Relaxed surfaces of PaVO5 (Pbcm)

Miller indices refer to the conventional cell with roughly a = 4.2 Å, b = 12.3 Å, c = 7.3 Å. A slab's termination, or an adsorbate's site, needn't be the most stable one. Unless it was free, the lattice is the bulk crystal's, which may come from another functional.

A (011) slab (80 O, 16 Pa and 16 V atoms), relaxed in PBEsol:
112
Lattice="8.3437 0 0 0 14.2932 0 0 0 27.5716" pbc="T T F"
O 0.236 6.503 7.764
O 4.389 6.592 7.802
O 3.332 0.419 8.015
O 0.188 9.382 7.959
O 4.358 9.458 8.026
O 0.16 2.176 8.425
O 6.165 0.683 8.63
O 4.39 2.7 8.556
O 2.124 4.602 8.846
O 6.4 4.656 8.782
Pa 0.087 4.676 8.888
Pa 4.258 4.809 8.946
V 0.547 7.861 8.862
V 4.751 7.946 8.911
V 4.408 1.023 9.014
O 2.139 7.886 8.998
O 6.347 7.94 8.98
O 6.381 11.249 9.137
V 7.784 0.884 9.204
Pa 0.097 11.058 9.232
O 2.165 11.259 9.151
Pa 4.269 11.122 9.337
O 0.115 13.569 9.446
O 4.394 13.262 9.845
O 0.147 6.473 10.231
O 4.368 6.539 10.293
O 0.198 9.212 10.435
O 4.416 9.192 10.472
O 4.074 1.343 10.822
O 7.854 1.352 10.862
O 4.145 4.025 11.042
O 8.251 3.975 11.021
O 0.148 11.507 11.423
O 4.277 11.426 11.594
O 2.106 13.674 11.937
Pa 4.239 13.625 11.963
Pa 0.066 13.654 12.025
O 2.092 2.619 12.132
V 0.558 9.756 12.149
O 6.364 13.57 12.056
V 3.677 2.645 12.216
V 4.733 9.694 12.182
O 2.145 9.758 12.171
V 7.793 2.725 12.321
Pa 0.105 5.92 12.329
O 2.186 5.909 12.341
O 6.321 9.751 12.262
O 6.204 2.729 12.391
Pa 4.277 5.878 12.403
O 6.362 5.912 12.373
O 0.134 8.104 12.842
O 4.287 8.057 12.894
O 4.063 1.202 13.348
O 8.298 1.258 13.335
O 8.258 3.949 13.55
O 3.984 3.875 13.58
O 0.199 10.4 13.935
O 4.269 10.326 13.965
O 4.229 13.016 14.18
O 0.12 13.073 14.167
O 8.24 6.217 14.621
O 4.05 6.17 14.673
O 6.165 8.363 15.141
Pa 8.251 8.397 15.112
O 6.323 11.545 15.123
O 1.997 8.365 15.173
Pa 4.078 8.354 15.185
V 4.735 11.55 15.194
O 2.039 4.517 15.344
O 6.206 4.524 15.253
V 7.794 4.58 15.333
V 0.507 11.63 15.299
V 3.625 4.518 15.366
O 2.092 11.655 15.382
Pa 4.118 0.621 15.49
O 6.163 0.704 15.458
O 2.078 0.6 15.578
Pa 8.289 0.649 15.552
O 8.25 2.848 15.921
O 4.035 2.767 16.092
O 0.038 10.249 16.472
O 4.276 10.3 16.494
O 0.109 12.931 16.692
O 4.673 12.923 16.653
O 8.111 5.083 17.043
O 3.986 5.063 17.08
O 8.159 7.735 17.222
O 4.036 7.801 17.284
O 8.133 1.012 17.67
O 4.069 0.706 18.068
Pa 8.258 3.152 18.178
Pa 4.086 3.217 18.282
V 4.743 13.39 18.31
O 2.018 3.015 18.364
O 6.146 3.025 18.378
O 6.18 6.334 18.535
O 2.044 6.388 18.517
V 8.119 13.251 18.5
V 7.776 6.329 18.603
Pa 8.269 9.465 18.569
Pa 4.096 9.599 18.626
V 3.636 6.414 18.653
O 6.127 9.618 18.732
O 2.06 9.672 18.668
O 6.362 13.591 18.885
O 8.137 11.574 18.959
O 4.023 12.098 19.09
O 8.169 4.816 19.489
O 0.851 13.855 19.5
O 3.996 4.892 19.556
O 8.138 7.683 19.712
O 3.948 7.771 19.75

A (001) slab (80 O, 16 Pa and 16 V atoms), relaxed in PBEsol:
112
Lattice="8.3437 0 0 0 12.325 0 0 0 30.5713" pbc="T T F"
O 3.463 3.294 6.872
O 6.244 3.278 7.507
O 0.265 1.759 7.832
O 4.545 1.218 8.002
V 4.507 3.117 8.037
V 7.804 3.187 8.266
O 0.219 4.706 8.312
O 4.423 4.879 8.656
O 6.475 0.161 9.709
O 2.119 0.363 9.685
O 2.142 6.478 9.743
O 6.445 6.549 9.682
Pa 0.115 0.474 9.805
Pa 0.116 6.481 9.828
O 0.247 8.69 9.755
O 4.403 8.691 9.788
Pa 4.305 0.48 9.863
O 4.132 2.677 9.904
O 7.702 2.708 9.925
Pa 4.291 6.505 9.863
O 0.155 11.083 11.226
O 4.277 11.072 11.252
O 8.204 4.832 11.374
O 4.129 4.866 11.381
V 0.552 9.229 11.386
V 4.718 9.227 11.434
O 2.144 9.249 11.498
O 6.309 9.288 11.516
O 2.069 3.105 11.573
V 3.655 3.113 11.708
O 4.069 1.255 11.938
O 8.309 1.304 11.89
V 7.763 3.1 11.871
O 0.177 7.41 11.885
O 4.388 7.413 11.917
O 6.18 3.047 12.012
O 2.179 5.843 13.433
O 0.155 9.663 13.371
O 4.312 9.66 13.401
Pa 4.116 11.919 13.431
Pa 8.293 11.936 13.412
O 2.028 11.973 13.429
O 6.219 11.998 13.394
O 3.947 3.471 13.48
O 8.307 3.477 13.518
Pa 0.098 5.819 13.455
Pa 4.268 5.777 13.47
O 6.353 5.791 13.478
O 0.067 7.431 14.934
O 4.261 7.438 14.939
O 4.054 1.276 14.98
O 8.264 1.276 14.996
O 6.299 9.232 15.125
V 0.485 9.258 15.099
V 4.711 9.253 15.139
O 2.071 9.226 15.195
O 6.28 3.084 15.312
O 2.052 3.078 15.382
V 3.64 3.057 15.368
V 7.866 3.052 15.408
O 0.087 11.034 15.511
O 4.297 11.034 15.528
O 4.09 4.872 15.568
O 8.284 4.88 15.573
O 1.999 6.519 17.029
Pa 4.083 6.533 17.038
O 0.044 8.833 16.989
O 4.405 8.84 17.027
O 2.133 0.312 17.113
O 6.324 0.337 17.078
Pa 0.058 0.374 17.095
Pa 4.235 0.391 17.076
O 8.196 2.647 17.137
O 4.039 2.65 17.106
O 6.173 6.467 17.074
Pa 8.253 6.491 17.052
O 2.171 9.263 18.495
O 3.963 4.897 18.59
O 8.174 4.9 18.623
V 0.588 9.21 18.636
O 0.042 11.006 18.617
O 4.282 11.055 18.569
V 4.697 9.197 18.799
O 6.282 9.206 18.934
O 2.042 3.022 18.991
O 6.207 3.062 19.01
V 3.633 3.083 19.074
V 7.799 3.081 19.121
O 4.222 7.444 19.126
O 0.148 7.478 19.133
O 4.074 1.238 19.256
O 8.196 1.227 19.281
Pa 4.06 5.805 20.644
O 0.65 9.602 20.583
O 4.219 9.633 20.604
Pa 4.046 11.83 20.644
O 3.949 3.619 20.719
Pa 8.235 5.829 20.68
Pa 8.237 11.836 20.702
O 8.104 3.621 20.753
O 1.906 5.761 20.825
O 6.209 5.832 20.764
O 6.232 11.948 20.823
O 1.877 12.149 20.798
O 3.928 7.431 21.851
O 8.132 7.604 22.196
V 0.548 9.124 22.242
V 3.844 9.193 22.47
O 3.806 11.092 22.505
O 8.087 10.552 22.675
O 2.108 9.033 23
O 4.888 9.016 23.635

A (100) slab (60 O, 12 Pa and 12 V atoms), relaxed in PBEsol:
84
Lattice="7.2382 0 0 0 12.325 0 0 0 28.1522" pbc="T T F"
O 0 9.244 7.745
O 3.619 9.244 7.745
O 1.81 0.507 7.885
O 5.429 5.655 7.885
V 0 9.244 9.312
V 3.619 9.244 9.312
Pa 1.81 0.383 9.709
Pa 5.429 5.779 9.709
O 3.782 7.418 9.733
O 7.075 7.418 9.733
O 1.81 8.886 9.739
O 5.429 9.602 9.739
O 0.163 11.069 9.733
O 3.456 11.069 9.733
O 4.018 1.315 9.966
O 6.84 1.315 9.966
O 0.399 4.847 9.966
O 3.22 4.847 9.966
O 1.81 2.676 10.053
O 5.429 3.486 10.053
Pa 1.81 6.545 10.079
Pa 5.429 11.942 10.079
V 0 3.081 10.461
V 3.619 3.081 10.461
O 1.81 0.311 11.864
O 5.429 5.851 11.864
O 0 3.081 12.046
O 3.619 3.081 12.046
O 0 9.244 11.995
O 3.619 9.244 11.995
O 1.81 6.528 12.103
O 5.429 11.959 12.103
V 0 9.244 13.582
V 3.619 9.244 13.582
Pa 1.81 0.382 13.913
Pa 5.429 5.78 13.913
O 3.918 7.443 13.998
O 6.939 7.443 13.998
O 1.81 8.834 13.967
O 5.429 9.653 13.967
O 0.299 11.044 13.998
O 3.32 11.044 13.998
O 3.918 1.281 14.154
O 6.939 1.281 14.154
O 1.81 2.672 14.186
O 5.429 3.491 14.186
O 0.299 4.882 14.154
O 3.32 4.882 14.154
Pa 1.81 6.545 14.239
Pa 5.429 11.942 14.239
V 0 3.081 14.57
V 3.619 3.081 14.57
O 1.81 0.366 16.049
O 5.429 5.797 16.049
O 0 9.244 16.106
O 3.619 9.244 16.106
O 0 3.081 16.157
O 3.619 3.081 16.157
O 1.81 6.474 16.288
O 5.429 12.014 16.288
V 0 9.244 17.691
V 3.619 9.244 17.691
Pa 1.81 0.383 18.073
Pa 5.429 5.78 18.073
O 1.81 8.839 18.099
O 5.429 9.649 18.099
O 4.018 7.478 18.186
O 6.84 7.478 18.186
O 0.399 11.009 18.186
O 3.22 11.009 18.186
O 3.782 1.256 18.42
O 7.075 1.256 18.42
O 1.81 2.723 18.413
O 5.429 3.439 18.413
O 0.163 4.907 18.42
O 3.456 4.907 18.42
Pa 1.81 6.546 18.443
Pa 5.429 11.942 18.443
V 0 3.081 18.841
V 3.619 3.081 18.841
O 1.81 6.67 20.267
O 5.429 11.818 20.267
O 0 3.081 20.407
O 3.619 3.081 20.407

A (110) slab (60 O, 12 Pa and 12 V atoms), relaxed in PBEsol:
84
Lattice="7.2382 0 0 0 13.0119 0 0 0 29.3359" pbc="T T F"
O 3.635 11.04 7.241
O 7.222 11.04 7.241
V 3.681 10.682 8.764
V 7.176 10.682 8.764
O 0.14 8.91 8.912
O 3.479 8.91 8.912
O 1.81 1.493 9.094
O 5.429 10.732 9.37
O 1.81 10.67 9.487
O 3.625 12.319 9.759
O 7.232 12.319 9.759
Pa 1.81 8.617 10.124
Pa 1.81 0.484 10.609
O 5.429 6.028 10.577
Pa 5.429 12.73 10.791
O 1.81 6.755 11.015
O 3.995 1.262 11.334
O 6.862 1.262 11.334
O 0.26 9.401 11.715
O 3.36 9.401 11.715
O 1.81 2.449 11.849
O 5.429 3.198 12.163
Pa 5.429 5.506 12.333
V 0.02 2.725 12.384
V 3.599 2.725 12.384
O 0.34 4.524 12.375
O 3.279 4.524 12.375
O 1.81 12.561 12.61
O 5.429 11.916 12.71
Pa 1.81 6.082 13.013
O 3.885 7.112 13.014
O 6.973 7.112 13.014
V 0.02 8.867 13.272
V 3.599 8.867 13.272
O 1.81 8.37 13.575
O 5.429 9.206 13.556
O 0.082 2.214 13.898
O 3.537 2.214 13.898
O 0.288 10.46 14.227
O 3.332 10.46 14.227
O 5.429 4.963 14.434
Pa 1.81 12.075 14.619
Pa 5.429 11.274 14.717
O 1.81 5.374 14.902
O 3.907 12.888 15.109
O 6.951 12.888 15.109
O 3.701 8.122 15.438
O 7.156 8.122 15.438
O 1.81 1.131 15.78
O 5.429 1.966 15.761
V 3.639 1.47 16.064
V 7.218 1.47 16.064
O 0.265 3.225 16.321
O 3.354 3.225 16.321
Pa 5.429 4.254 16.323
O 1.81 11.433 16.626
O 5.429 10.788 16.726
Pa 1.81 4.831 17.002
O 3.959 5.812 16.961
O 6.898 5.812 16.961
V 3.64 7.612 16.952
V 7.218 7.612 16.952
O 1.81 7.139 17.173
O 5.429 7.888 17.487
O 3.879 0.936 17.621
O 6.979 0.936 17.621
O 0.376 9.075 18.002
O 3.243 9.075 18.002
O 5.429 3.582 18.321
Pa 1.81 10.618 18.545
Pa 5.429 9.853 18.727
O 1.81 4.308 18.759
Pa 5.429 1.72 19.212
O 0.006 11.03 19.577
O 3.613 11.03 19.577
O 5.429 12.679 19.849
O 1.81 12.617 19.966
O 5.429 8.843 20.242
O 3.759 1.427 20.424
O 7.099 1.427 20.424
V 0.062 12.667 20.572
V 3.557 12.667 20.572
O 0.016 12.309 22.095
O 3.603 12.309 22.095

A (031) slab (120 O, 24 Pa and 24 V atoms), relaxed in PBEsol:
168
Lattice="8.3437 0 0 0 24.9686 0 0 0 26.9252" pbc="T T F"
O 3.51 23.445 7.897
O 0.543 23.454 7.881
O 2.097 17.127 8.295
O 6.253 17.129 8.287
O 6.206 23.436 8.477
O 4.478 9.697 8.591
O 8.045 9.71 8.608
O 2.114 11.197 8.624
Pa 0.003 17.207 8.719
Pa 4.177 17.176 8.748
O 4.269 6.518 8.85
O 8.317 6.536 8.84
O 4.143 19.228 8.888
O 8.301 19.253 8.876
V 4.538 23.482 9.094
V 7.87 23.471 9.088
O 4.104 2.369 9.194
O 8.235 2.37 9.204
O 2.137 4.531 9.31
V 0.495 10.988 9.307
V 3.739 10.998 9.299
O 0.024 15.207 9.345
O 6.315 4.5 9.362
O 4.213 15.159 9.406
Pa 0.059 4.525 9.51
Pa 4.232 4.518 9.521
O 4.574 12.483 9.472
O 8.044 12.49 9.479
O 4.252 24.8 10.228
O 8.169 24.793 10.218
O 2.066 7.932 10.251
O 4.257 22.197 10.277
O 8.205 22.195 10.272
Pa 4.146 7.961 10.359
Pa 8.304 7.966 10.353
O 6.221 8.116 10.5
O 1.863 13.731 10.528
V 0.292 13.958 10.595
V 4.727 13.986 10.642
V 3.728 1.658 10.745
O 6.311 14.102 10.707
O 2.141 1.536 10.759
V 7.867 1.684 10.764
O 0.063 17.649 10.806
O 4.224 17.643 10.826
O 6.276 1.674 10.853
O 0.615 10.28 10.864
O 3.626 10.309 10.86
O 2.053 20.03 10.895
Pa 4.141 19.981 10.913
O 6.226 19.974 10.913
Pa 8.31 19.987 10.913
O 4.094 5.899 11.319
O 8.267 5.91 11.309
O 4.016 3.366 11.469
O 8.267 3.379 11.469
O 0.138 15.329 11.959
O 4.306 15.332 11.983
O 4.289 12.828 12.116
O 8.273 12.813 12.171
O 2.114 23.546 12.172
Pa 0.032 23.582 12.285
Pa 4.197 23.575 12.302
O 6.283 23.561 12.262
O 4.115 0.871 12.533
O 8.337 0.881 12.51
V 0.501 17.084 12.57
O 2.089 17.105 12.557
V 4.671 17.083 12.591
O 6.259 17.093 12.569
V 3.663 4.746 12.739
O 6.271 4.716 12.71
V 7.858 4.744 12.732
O 2.076 4.76 12.729
O 4.081 8.474 12.675
O 8.269 8.473 12.657
O 6.322 10.686 12.818
O 0.098 21.392 12.785
O 4.241 21.386 12.786
Pa 0.082 10.759 13.036
Pa 4.242 10.751 13.034
O 0.11 18.887 12.959
O 4.285 18.886 12.968
O 2.153 10.856 13.182
O 2.018 14.112 13.743
Pa 4.09 14.21 13.89
Pa 8.274 14.218 13.891
O 4.062 6.081 13.966
O 8.231 6.083 13.957
O 4.073 3.576 14.14
O 8.275 3.582 14.139
O 6.193 14.282 14.108
O 0.091 16.494 14.25
V 0.509 20.223 14.186
O 2.096 20.209 14.196
V 4.657 20.225 14.193
O 6.245 20.252 14.215
V 7.845 7.886 14.334
O 4.247 16.496 14.268
O 2.082 7.863 14.368
V 3.671 7.885 14.355
O 6.257 7.876 14.356
O 0.057 24.098 14.392
O 4.179 24.088 14.416
Pa 4.14 1.387 14.64
Pa 8.319 1.394 14.623
O 6.233 1.408 14.663
O 2.057 1.422 14.753
O 8.226 12.14 14.809
O 4.242 12.155 14.754
O 8.21 9.637 14.942
O 4.034 9.64 14.966
O 0.156 21.602 15.456
O 4.248 21.59 15.457
O 0.078 19.069 15.606
O 4.249 19.058 15.617
O 2.118 4.938 16.03
Pa 0.031 4.988 16.012
Pa 4.205 4.981 16.012
O 6.29 4.995 16.012
O 4.109 7.319 16.119
O 8.292 7.325 16.1
O 0.546 14.66 16.065
O 3.556 14.688 16.061
O 6.24 23.295 16.072
O 6.205 10.866 16.218
V 0.444 23.31 16.18
V 4.648 23.285 16.161
O 2.031 23.433 16.166
V 3.88 11.011 16.33
V 7.789 10.983 16.283
O 2.309 11.238 16.397
O 6.294 16.853 16.425
O 8.259 2.772 16.649
Pa 0.026 17.008 16.566
Pa 4.212 17.003 16.572
O 4.346 0.176 16.707
O 8.264 0.168 16.697
O 4.311 2.774 16.653
O 2.106 17.037 16.674
O 4.472 12.478 17.446
Pa 4.113 20.443 17.415
Pa 8.283 20.451 17.404
O 8.303 9.809 17.519
O 7.942 12.485 17.453
O 4.148 9.762 17.581
V 0.433 13.971 17.626
V 3.677 13.981 17.619
O 2.035 20.438 17.615
O 6.2 20.468 17.563
O 0.068 22.599 17.731
O 4.28 22.599 17.721
V 4.646 1.498 17.837
V 7.977 1.486 17.832
O 0.029 5.741 18.037
O 4.215 5.716 18.049
O 4.199 18.432 18.086
O 8.247 18.45 18.075
Pa 4.169 7.761 18.207
Pa 8.338 7.793 18.178
O 2.058 13.772 18.301
O 4.471 15.258 18.317
O 8.037 15.272 18.335
O 6.31 1.533 18.448
O 2.074 7.841 18.63
O 6.263 7.84 18.638
O 0.661 1.523 19.028
O 3.629 1.514 19.044
